Relaxed structures from a DFT study of these cases:
- a Si dangling bond (backed by three Si, a model of the Pb1 centre) with N in place of the Si near the interface of SiO2 on Si(001)
- a Si dangling bond (backed by three Si, a model of the Pb1 centre) near the interface of SiO2 on Si(001)

They can include metastable forms and reference structures, such as a clean host or a free molecule. Learned potentials proposed many of the starting structures, and made any amorphous part.

A periodic cell (H5NO86Si165, charge -2), relaxed in HSE06:
257
Lattice="12.1738 0 0 0 12.1738 0 -0.3008 0.1299 29.8115" pbc="T T T"
O 5.983 6.085 0.14
O 0.952 8.357 0.063
O 3.832 1.383 0.273
Si 9.183 11.503 0.263
Si 2.46 8.956 0.454
Si 2.285 0.923 0.591
O 9.967 10.102 0.574
N 7.575 11.629 0.588
Si 5.338 1.912 0.697
Si 4.505 5.567 0.67
Si 11.679 7.757 0.668
Si 11.887 3.939 0.779
Si 7.417 6.725 0.789
Si 9.537 3.28 0.936
O 10.173 0.338 1.105
Si 6.494 0.104 1.659
Si 2.361 10.978 1.72
Si 3.527 7.335 1.874
Si 6.99 8.773 1.859
Si 10.714 9.483 1.901
Si 1.133 2.463 1.975
Si 8.4 4.992 2.044
Si 12.066 5.919 2.013
Si 4.851 3.729 2.081
Si 9.753 1.408 2.27
Si 4.403 11.486 2.978
Si 0.45 10.418 3.106
Si 2.961 3.121 3.325
Si 1.757 6.627 3.272
Si 5.372 7.917 3.287
Si 8.871 9.034 3.303
Si 6.659 4.274 3.438
Si 10.224 5.558 3.414
Si 7.865 0.691 3.455
Si 11.634 1.829 3.509
Si 3.641 1.136 4.464
Si 1.094 8.556 4.517
Si 4.765 9.763 4.587
Si 10.887 3.704 4.729
Si 2.373 4.895 4.73
Si 5.962 6.124 4.7
Si 8.439 10.929 4.658
Si -0.033 12.094 4.712
Si 7.235 2.469 4.799
Si 9.607 7.355 4.76
Si 2.928 9.155 5.932
Si 1.841 0.574 5.954
Si 5.345 1.808 5.998
Si 11.501 7.958 6
Si 6.586 10.349 5.996
Si 10.262 11.536 6.027
Si 9.075 3.071 6.097
Si 0.536 4.304 6.064
Si 4.188 5.482 6.082
Si 7.787 6.708 6.077
Si 1.168 2.416 7.329
Si 9.675 1.206 7.385
Si 4.766 3.625 7.39
Si 8.431 4.892 7.431
Si -0.069 6.139 7.389
Si 3.555 7.349 7.358
Si 7.198 8.548 7.403
Si 10.881 9.744 7.407
Si 2.364 10.947 7.36
Si 5.986 12.172 7.365
Si 7.822 0.62 8.718
Si 11.511 1.833 8.714
Si 2.95 3.038 8.741
Si 10.278 5.511 8.748
Si 1.755 6.722 8.742
Si 0.534 10.382 8.74
Si 4.171 11.556 8.735
Si 6.593 4.246 8.753
Si 5.379 7.926 8.752
Si 9.041 9.131 8.759
Si 3.554 1.216 10.092
Si 7.232 2.436 10.104
Si 10.908 3.67 10.084
Si 2.37 4.88 10.092
Si 5.978 6.076 10.114
Si 9.637 7.295 10.126
Si 1.122 8.541 10.084
Si 4.78 9.751 10.105
Si 8.434 10.983 10.088
Si -0.074 12.211 10.103
Si 5.388 1.827 11.435
Si 9.068 3.084 11.445
Si 11.477 7.917 11.447
Si 2.945 9.126 11.433
Si 6.607 10.383 11.446
Si 10.257 11.615 11.441
Si 1.738 0.64 11.479
Si 0.569 4.259 11.457
Si 4.164 5.475 11.503
Si 7.809 6.662 11.488
Si 9.679 1.285 12.81
Si 4.801 3.621 12.836
Si -0.038 6.086 12.791
Si 3.526 7.329 12.835
Si 7.183 8.533 12.766
Si 10.83 9.758 12.755
Si 2.326 10.944 12.762
Si 5.994 12.208 12.816
Si 1.183 2.469 12.883
Si 8.443 4.845 12.896
Si 7.825 0.737 14.148
Si 5.369 7.965 14.142
Si 8.983 9.187 14.096
Si 0.495 10.31 14.082
Si 4.136 11.542 14.116
Si 11.492 1.89 14.204
Si 10.351 5.495 14.166
Si 1.732 6.679 14.232
Si 3.046 2.998 14.278
Si 6.575 4.209 14.261
Si 9.715 7.39 15.407
Si 8.366 11.053 15.418
Si -0.102 12.139 15.412
Si 5.975 6.152 15.467
Si 1.051 8.526 15.544
Si 4.77 9.77 15.525
Si 3.585 1.085 15.617
Si 10.917 3.702 15.629
Si 2.497 4.881 15.592
Si 7.142 2.38 15.737
Si 7.939 6.588 16.628
Si 10.278 11.413 16.705
Si 1.775 0.082 16.8
Si 2.834 9.336 16.799
Si 6.434 10.917 16.752
Si 8.877 3.551 16.875
Si 0.68 4.303 16.923
Si 11.248 8.438 16.86
Si 5.528 1.031 16.991
Si 4.308 5.562 16.995
O 8.286 5.063 17.111
O 10.734 9.933 17.234
O 2.324 10.8 17.308
O 0.404 5.743 17.63
H 4.795 4.34 17.702
H 10.032 0.113 17.883
O 7.846 7.624 17.888
O 3.086 8.405 18.14
O 6.874 10.149 18.15
O 1.278 0.734 18.209
O 1.051 3.311 18.168
O 9.197 3.106 18.422
O 11.334 7.818 18.369
Si 4.157 7.285 18.638
Si 11.693 6.328 18.842
Si 7.032 8.674 18.795
Si 1.585 2.069 19.044
O 10.353 5.454 18.984
O 5.548 8.059 18.954
Si 4.604 1.323 19.209
O 3.195 2.172 19.248
Si 9.65 4.139 19.593
O 4.309 12.01 19.824
O 3.729 6.706 20.119
O 5.635 2.097 20.192
O 0.37 6.33 20.192
O 7.843 8.832 20.18
O 0.772 1.969 20.443
O 10.747 3.391 20.472
O 8.4 4.636 20.458
H 2.116 11.02 20.63
O 6.082 5.737 20.815
H 2.417 7.9 21.05
O 8.001 1.463 21.13
O 8.712 11.148 21.142
Si 3.451 11.401 21.085
O 10.584 0.866 21.162
Si 11.526 2.192 21.187
Si 4.704 6.357 21.391
Si 6.543 2.019 21.529
Si 7.268 4.924 21.548
Si 8.114 9.696 21.522
Si 9.111 0.431 21.695
Si 0.525 6.967 21.665
O 1.726 8.041 21.702
O 4.195 10.114 21.713
O 6.706 3.516 22.112
O 11.338 7.718 22.067
O 3.343 0.373 22.223
O 5.031 7.707 22.198
O 4 5.234 22.305
O 6.707 9.806 22.289
O 9.18 9.023 22.504
Si 5.224 9.259 22.605
O 5.848 1.081 22.657
O 11.762 2.669 22.71
O 0.761 5.713 22.652
O 7.768 5.82 22.795
Si 4.327 1.147 23.241
O 3.899 2.697 23.195
O 9.948 4.566 23.229
Si 10.383 8.26 23.236
O 9.045 0.502 23.306
Si 3.87 4.25 23.587
Si 10.986 3.504 23.863
Si 8.949 5.653 23.895
O 9.745 7.039 24.083
Si 1.062 5.322 24.183
O 4.996 9.436 24.197
O 2.441 4.518 24.265
O 11.242 9.18 24.252
O 11.324 0.26 24.488
Si 9.855 0.913 24.643
O 4.234 0.457 24.703
O -0.097 4.324 24.726
O 5.032 4.553 24.669
O 10.089 2.51 24.753
O 1.132 6.671 25.043
O 1.701 11.999 24.997
O 4.81 7.082 25.14
O 8.403 5.162 25.314
Si 5.44 8.532 25.48
O 7.058 8.553 25.636
Si 0.228 12.167 25.648
Si 3.087 12.282 25.799
O 9.114 0.406 25.948
Si 4.942 5.647 25.867
Si 11.158 9.39 25.872
O 9.577 9.427 26.152
O -0.251 10.758 26.32
Si 1.122 7.384 26.495
O 2.261 8.53 26.506
O 0.334 1.321 26.606
O 11.869 8.143 26.635
O 6.274 5.781 26.742
Si 8.057 9.307 26.691
O 2.919 1.406 26.753
Si 7.754 5.137 26.799
O 3.668 5.26 26.754
O 3.3 11.009 26.757
O 4.802 8.992 26.891
O 7.463 10.795 26.866
O 7.479 3.628 27.238
Si 3.311 9.482 27.291
Si 8.262 12.149 27.259
Si 1.576 1.937 27.502
O 7.23 1.145 27.615
O 1.766 3.56 27.63
O 1.395 6.212 27.593
Si 2.494 5.018 27.834
O 8.706 5.948 27.811
O 8.121 8.495 28.064
Si 7.26 2.544 28.415
O 9.251 11.877 28.484
O 1.304 1.225 28.92
Si 8.698 7.209 28.88
O 2.99 9.366 28.862
O 5.842 2.666 29.195
H -0.167 4.296 29.184
O 3.187 5.178 29.278
O 10.26 7.464 29.329
O 8.522 2.777 29.394

A periodic cell (H5NO86Si165, charge +1, net moment 1 μB), relaxed in HSE06:
257
Lattice="12.1738 0 0 0 12.1738 0 -0.3008 0.1299 29.8115" pbc="T T T"
O 0.959 8.372 0.019
O 5.99 6.2 0.156
O 3.899 1.28 0.298
Si 2.473 8.944 0.4
Si 8.893 11.148 0.397
Si 2.322 0.9 0.572
Si 4.533 5.558 0.632
Si 11.702 7.744 0.616
Si 5.412 1.765 0.705
Si 11.909 3.935 0.738
Si 7.454 6.844 0.684
O 10.053 10.081 0.696
Si 9.537 3.35 0.871
O 9.452 0.349 1.013
N 7.351 10.65 1.156
Si 2.363 10.96 1.714
Si 3.547 7.347 1.834
Si 1.142 2.448 1.936
Si 7.267 8.957 1.889
Si 6.352 12.001 1.878
Si 4.901 3.671 2.029
Si 8.416 5.096 2.006
Si 12.102 5.918 1.969
Si 10.85 9.441 1.99
Si 9.566 1.445 2.224
Si 4.284 11.507 3.096
Si 1.778 6.662 3.249
Si 5.382 8.137 3.171
Si 0.522 10.426 3.155
Si 2.97 3.148 3.278
Si 11.573 1.758 3.375
Si 6.673 4.333 3.384
Si 10.261 5.573 3.381
Si 9.047 9.096 3.439
Si 7.795 0.71 3.52
Si 3.622 1.215 4.501
Si 1.126 8.559 4.543
Si 10.886 3.665 4.648
Si 6.025 6.252 4.579
Si 2.387 4.921 4.693
Si 4.765 9.817 4.664
Si 8.48 10.992 4.739
Si -0.034 12.126 4.707
Si 7.2 2.54 4.803
Si 9.654 7.32 4.806
Si 1.826 0.616 5.962
Si 5.337 1.868 6.019
Si 0.536 4.3 6.006
Si 4.228 5.575 5.987
Si 11.536 7.977 6.026
Si 2.929 9.169 5.974
Si 6.611 10.386 6.035
Si 9.087 3.086 6.066
Si 7.796 6.734 6.072
Si 10.304 11.579 6.077
Si 1.173 2.456 7.33
Si 5.998 0.051 7.379
Si 9.69 1.254 7.403
Si 4.782 3.718 7.358
Si 8.437 4.903 7.413
Si -0.058 6.127 7.371
Si 3.577 7.365 7.366
Si 7.216 8.569 7.418
Si 10.903 9.763 7.429
Si 2.37 10.988 7.367
Si 7.836 0.656 8.729
Si 11.525 1.874 8.725
Si 2.969 3.1 8.716
Si 6.609 4.276 8.748
Si 10.286 5.529 8.735
Si 1.766 6.725 8.73
Si 4.179 11.595 8.737
Si 5.395 7.947 8.763
Si 9.057 9.155 8.77
Si 0.55 10.41 8.755
Si -0.062 0.07 10.105
Si 3.571 1.267 10.078
Si 7.24 2.469 10.109
Si 10.916 3.703 10.092
Si 2.378 4.905 10.101
Si 5.996 6.099 10.12
Si 9.652 7.312 10.121
Si 1.14 8.553 10.073
Si 4.791 9.781 10.103
Si 8.447 11.012 10.089
Si 5.399 1.857 11.437
Si 9.078 3.111 11.448
Si 11.494 7.936 11.442
Si 2.956 9.143 11.433
Si 6.616 10.412 11.447
Si 10.266 11.645 11.442
Si 1.753 0.678 11.468
Si 0.58 4.284 11.464
Si 4.182 5.496 11.506
Si 7.83 6.683 11.494
Si 10.844 9.78 12.742
Si 2.338 10.972 12.749
Si 6.005 0.063 12.818
Si 9.687 1.309 12.812
Si 4.812 3.645 12.842
Si -0.023 6.111 12.792
Si 3.543 7.347 12.835
Si 7.195 8.557 12.759
Si 1.195 2.492 12.886
Si 8.458 4.867 12.902
Si 5.387 7.985 14.148
Si 8.997 9.214 14.094
Si 0.503 10.334 14.08
Si 4.142 11.564 14.112
Si 7.835 0.763 14.153
Si 11.503 1.909 14.203
Si 10.372 5.511 14.175
Si 1.748 6.694 14.242
Si 3.058 3.018 14.281
Si 6.594 4.228 14.268
Si 9.725 7.412 15.393
Si 8.375 11.074 15.416
Si -0.095 12.16 15.412
Si 5.991 6.169 15.468
Si 1.057 8.545 15.534
Si 4.779 9.795 15.516
Si 3.596 1.104 15.616
Si 10.939 3.716 15.634
Si 2.512 4.894 15.602
Si 7.153 2.401 15.748
Si 7.958 6.608 16.642
Si 10.286 11.432 16.713
Si 1.782 0.109 16.805
Si 2.841 9.356 16.801
Si 6.44 10.941 16.756
Si 8.9 3.568 16.885
Si 0.699 4.311 16.947
Si 11.25 8.451 16.872
Si 5.532 1.054 17
Si 4.327 5.577 16.999
O 8.32 5.086 17.106
O 10.748 9.949 17.225
O 2.332 10.822 17.293
O 0.407 5.763 17.614
H 4.817 4.346 17.687
H 10.039 0.129 17.89
O 7.862 7.65 17.886
O 3.096 8.419 18.126
O 6.882 10.167 18.141
O 1.283 0.761 18.205
O 1.062 3.333 18.2
O 9.229 3.109 18.417
O 11.319 7.813 18.366
Si 4.166 7.301 18.639
Si 7.041 8.695 18.801
Si 11.713 6.332 18.852
O 5.557 8.075 18.941
O 10.398 5.431 19.026
Si 1.586 2.079 19.076
Si 4.607 1.324 19.227
O 3.2 2.176 19.275
Si 9.671 4.119 19.618
O 4.307 12.001 19.806
O 3.729 6.71 20.103
O 5.669 2.07 20.194
O 0.432 6.364 20.172
O 7.847 8.858 20.183
O 8.395 4.619 20.439
O 0.763 1.952 20.464
O 10.729 3.344 20.516
H 2.105 11.015 20.597
O 6.077 5.729 20.796
H 2.419 7.963 21.1
Si 3.443 11.376 21.058
O 8.031 1.47 21.208
Si 11.529 2.163 21.241
O 8.706 11.147 21.228
O 10.593 0.833 21.277
Si 4.695 6.337 21.375
Si 6.556 2.017 21.549
Si 7.264 4.918 21.529
Si 8.102 9.687 21.551
Si 0.535 6.97 21.663
O 4.178 10.071 21.66
Si 9.11 0.42 21.797
O 1.74 8.033 21.775
O 11.328 7.713 22.017
O 6.693 3.522 22.113
O 3.35 0.328 22.218
O 5.022 7.676 22.199
O 3.985 5.205 22.274
O 6.685 9.784 22.301
O 9.152 8.982 22.53
Si 5.198 9.236 22.578
O 5.849 1.077 22.666
O 0.72 5.706 22.651
O 11.782 2.651 22.76
O 7.785 5.823 22.764
Si 4.322 1.126 23.224
O 3.869 2.667 23.173
O 9.924 4.497 23.247
Si 10.389 8.23 23.209
O 9.009 0.481 23.421
Si 3.849 4.221 23.552
Si 10.986 3.475 23.905
Si 8.955 5.632 23.864
O 9.788 6.993 24.067
O 2.426 4.501 24.243
Si 1.048 5.31 24.172
O 11.265 9.146 24.222
O 4.944 9.419 24.172
O 11.32 0.226 24.515
O 5.014 4.519 24.643
O 4.241 0.445 24.695
Si 9.865 0.888 24.73
O 10.112 2.482 24.833
O -0.11 4.33 24.754
O 1.149 6.657 25.041
O 1.706 11.966 25.008
O 4.738 7.05 25.107
O 8.377 5.165 25.287
Si 5.397 8.489 25.422
O 7.026 8.456 25.552
Si 0.236 12.125 25.657
Si 4.908 5.619 25.824
Si 11.156 9.36 25.832
Si 3.099 12.269 25.784
O 9.228 0.374 26.12
O 9.561 9.417 26.08
O -0.253 10.716 26.327
Si 1.107 7.369 26.483
O 2.232 8.532 26.529
Si 8.02 9.285 26.535
O 0.339 1.277 26.629
O 11.842 8.111 26.625
O 7.371 10.774 26.592
O 2.932 1.398 26.742
Si 7.715 5.15 26.747
O 3.655 5.217 26.739
O 6.235 5.786 26.717
O 3.326 11.008 26.764
O 4.801 8.957 26.858
O 7.426 3.64 27.207
Si 8.146 12.05 27.214
Si 3.32 9.473 27.257
Si 1.588 1.918 27.482
O 7.224 1.125 27.609
O 1.387 6.204 27.598
O 1.761 3.54 27.66
Si 2.484 5.006 27.813
O 8.673 5.963 27.775
O 8.098 8.55 27.974
Si 7.295 2.546 28.367
O 8.705 11.482 28.614
Si 8.702 7.266 28.765
O 1.349 1.201 28.917
O 3.035 9.376 28.854
H -0.173 4.297 29.139
O 5.931 2.559 29.257
O 8.573 2.838 29.315
O 3.207 5.194 29.259
O 10.237 7.528 29.301

A periodic cell (H5NO86Si165, charge -1, net moment 1 μB), relaxed in HSE06:
257
Lattice="12.1738 0 0 0 12.1738 0 -0.3008 0.1299 29.8115" pbc="T T T"
O 0.957 8.374 0.001
O 5.991 6.2 0.145
O 3.895 1.282 0.276
Si 2.469 8.943 0.412
Si 8.886 11.152 0.403
Si 2.32 0.896 0.582
Si 4.537 5.557 0.643
Si 11.702 7.751 0.621
Si 5.407 1.76 0.71
Si 11.913 3.935 0.743
Si 7.449 6.845 0.696
O 10.062 10.104 0.701
Si 9.54 3.359 0.871
O 9.426 0.374 0.983
N 7.347 10.65 1.148
Si 2.361 10.958 1.71
Si 3.546 7.345 1.833
Si 1.147 2.446 1.936
Si 7.264 8.958 1.894
Si 6.346 12.001 1.882
Si 4.903 3.668 2.028
Si 8.416 5.099 2.012
Si 12.102 5.922 1.959
Si 10.855 9.446 1.994
Si 9.563 1.452 2.216
Si 4.279 11.509 3.1
Si 1.773 6.663 3.249
Si 5.38 8.137 3.172
Si 0.521 10.43 3.16
Si 2.97 3.15 3.28
Si 11.571 1.756 3.368
Si 6.671 4.336 3.385
Si 10.265 5.576 3.38
Si 9.048 9.098 3.438
Si 7.796 0.713 3.516
Si 3.616 1.219 4.503
Si 1.123 8.559 4.539
Si 10.888 3.664 4.64
Si 6.025 6.255 4.579
Si 2.389 4.925 4.689
Si 4.761 9.817 4.663
Si 8.477 10.994 4.736
Si -0.036 12.128 4.705
Si 7.199 2.542 4.801
Si 9.655 7.321 4.803
Si 1.822 0.622 5.965
Si 5.338 1.866 6.018
Si 0.538 4.299 6.005
Si 4.225 5.579 5.99
Si 11.535 7.979 6.027
Si 2.926 9.168 5.976
Si 6.609 10.386 6.036
Si 9.089 3.087 6.065
Si 7.796 6.734 6.073
Si 10.304 11.58 6.078
Si 1.172 2.46 7.33
Si 6 0.051 7.377
Si 9.69 1.254 7.402
Si 4.783 3.72 7.351
Si 8.44 4.904 7.412
Si -0.056 6.128 7.366
Si 3.577 7.367 7.364
Si 7.215 8.569 7.416
Si 10.902 9.763 7.429
Si 2.367 10.99 7.359
Si 7.839 0.656 8.731
Si 11.525 1.877 8.727
Si 2.969 3.103 8.713
Si 6.607 4.277 8.746
Si 10.287 5.531 8.734
Si 1.763 6.728 8.729
Si 4.18 11.594 8.732
Si 5.395 7.947 8.761
Si 9.056 9.154 8.772
Si 0.553 10.411 8.754
Si -0.062 0.07 10.107
Si 3.572 1.268 10.076
Si 7.24 2.471 10.11
Si 10.916 3.706 10.094
Si 2.381 4.909 10.102
Si 5.999 6.1 10.123
Si 9.654 7.311 10.125
Si 1.139 8.555 10.078
Si 4.791 9.781 10.104
Si 8.448 11.011 10.093
Si 5.4 1.856 11.438
Si 9.077 3.114 11.449
Si 11.494 7.936 11.444
Si 2.96 9.143 11.433
Si 6.618 10.409 11.447
Si 10.272 11.64 11.444
Si 1.758 0.678 11.469
Si 0.579 4.287 11.464
Si 4.181 5.5 11.508
Si 7.829 6.682 11.495
Si 6.008 0.061 12.817
Si 9.69 1.309 12.81
Si 4.814 3.646 12.839
Si -0.021 6.113 12.799
Si 3.545 7.35 12.842
Si 7.197 8.557 12.764
Si 10.845 9.778 12.753
Si 2.34 10.972 12.75
Si 1.196 2.494 12.884
Si 8.461 4.869 12.907
Si 5.389 7.985 14.148
Si 8.997 9.209 14.098
Si 0.511 10.332 14.08
Si 4.148 11.564 14.112
Si 7.84 0.76 14.155
Si 11.506 1.905 14.205
Si 10.371 5.515 14.178
Si 1.748 6.699 14.242
Si 3.059 3.019 14.28
Si 6.59 4.229 14.266
Si 9.726 7.412 15.411
Si 8.381 11.072 15.422
Si -0.091 12.155 15.415
Si 5.995 6.17 15.473
Si 1.062 8.549 15.548
Si 4.782 9.794 15.524
Si 3.595 1.106 15.616
Si 10.939 3.714 15.63
Si 2.51 4.895 15.6
Si 7.159 2.401 15.745
Si 7.958 6.601 16.639
Si 10.291 11.427 16.712
Si 1.786 0.104 16.802
Si 2.846 9.362 16.799
Si 6.445 10.937 16.752
Si 8.902 3.568 16.878
Si 0.698 4.305 16.936
Si 11.257 8.455 16.867
Si 5.539 1.049 16.99
Si 4.324 5.579 16.993
O 8.322 5.082 17.133
O 10.75 9.95 17.251
O 2.338 10.824 17.316
O 0.405 5.752 17.622
H 4.816 4.364 17.71
H 10.044 0.13 17.887
O 7.857 7.637 17.899
O 3.099 8.43 18.14
O 6.88 10.164 18.149
O 1.285 0.757 18.211
O 1.063 3.335 18.205
O 9.238 3.106 18.418
O 11.33 7.817 18.372
Si 4.165 7.303 18.629
Si 11.713 6.334 18.846
Si 7.038 8.689 18.797
O 10.394 5.441 19.046
O 5.556 8.071 18.966
Si 1.588 2.078 19.068
Si 4.612 1.327 19.209
O 3.2 2.172 19.288
Si 9.669 4.12 19.61
O 4.32 12.007 19.813
O 3.725 6.708 20.102
O 5.666 2.075 20.194
O 0.43 6.356 20.175
O 7.845 8.854 20.186
O 8.392 4.609 20.444
O 0.762 1.954 20.463
O 10.721 3.348 20.525
H 2.111 11.016 20.59
O 6.075 5.725 20.8
H 2.414 7.947 21.081
Si 3.449 11.381 21.05
O 8.027 1.467 21.213
Si 11.529 2.167 21.235
O 8.708 11.145 21.233
O 10.592 0.835 21.28
Si 4.692 6.34 21.366
Si 6.551 2.016 21.544
Si 7.263 4.913 21.529
Si 8.101 9.684 21.547
Si 0.534 6.966 21.658
O 4.181 10.077 21.662
Si 9.11 0.42 21.797
O 1.748 8.019 21.771
O 11.333 7.719 22.019
O 6.691 3.519 22.12
O 3.345 0.327 22.219
O 5.023 7.677 22.197
O 3.983 5.209 22.273
O 6.688 9.784 22.306
O 9.151 8.98 22.531
Si 5.199 9.236 22.574
O 5.845 1.077 22.666
O 0.711 5.706 22.655
O 11.783 2.65 22.759
O 7.784 5.819 22.766
Si 4.318 1.125 23.221
O 3.867 2.668 23.172
Si 10.389 8.229 23.208
O 9.922 4.493 23.252
O 9.011 0.479 23.423
Si 3.847 4.223 23.548
Si 10.987 3.471 23.904
Si 8.952 5.629 23.868
O 9.79 6.99 24.064
O 2.423 4.499 24.237
Si 1.045 5.31 24.174
O 11.263 9.146 24.223
O 4.941 9.419 24.169
O 11.325 0.224 24.511
O 5.012 4.521 24.639
O 4.238 0.444 24.692
Si 9.868 0.882 24.732
O 10.114 2.477 24.833
O -0.111 4.327 24.755
O 1.148 6.656 25.041
O 1.706 11.959 25.007
O 4.735 7.051 25.099
O 8.374 5.166 25.29
Si 5.395 8.489 25.419
O 7.023 8.46 25.545
Si 0.237 12.124 25.658
Si 4.904 5.621 25.822
Si 11.153 9.357 25.834
Si 3.099 12.265 25.785
O 9.238 0.363 26.12
O 9.558 9.413 26.077
O -0.256 10.714 26.326
Si 1.109 7.366 26.487
O 2.233 8.529 26.523
Si 8.016 9.284 26.538
O 0.342 1.276 26.624
O 11.842 8.108 26.62
O 7.372 10.777 26.581
O 2.931 1.394 26.737
O 3.647 5.218 26.728
O 6.231 5.795 26.708
Si 7.71 5.153 26.754
O 3.329 11.001 26.756
O 4.8 8.953 26.855
O 7.408 3.643 27.202
Si 8.149 12.047 27.218
Si 3.319 9.469 27.265
Si 1.591 1.913 27.491
O 7.237 1.132 27.596
O 1.387 6.198 27.594
O 1.767 3.536 27.652
Si 2.487 5.003 27.819
O 8.669 5.97 27.772
O 8.088 8.545 27.969
Si 7.293 2.55 28.371
O 8.701 11.467 28.609
Si 8.697 7.269 28.779
O 1.348 1.19 28.914
O 3.032 9.372 28.852
H -0.177 4.294 29.138
O 5.927 2.547 29.248
O 8.575 2.857 29.301
O 3.216 5.194 29.251
O 10.235 7.542 29.291
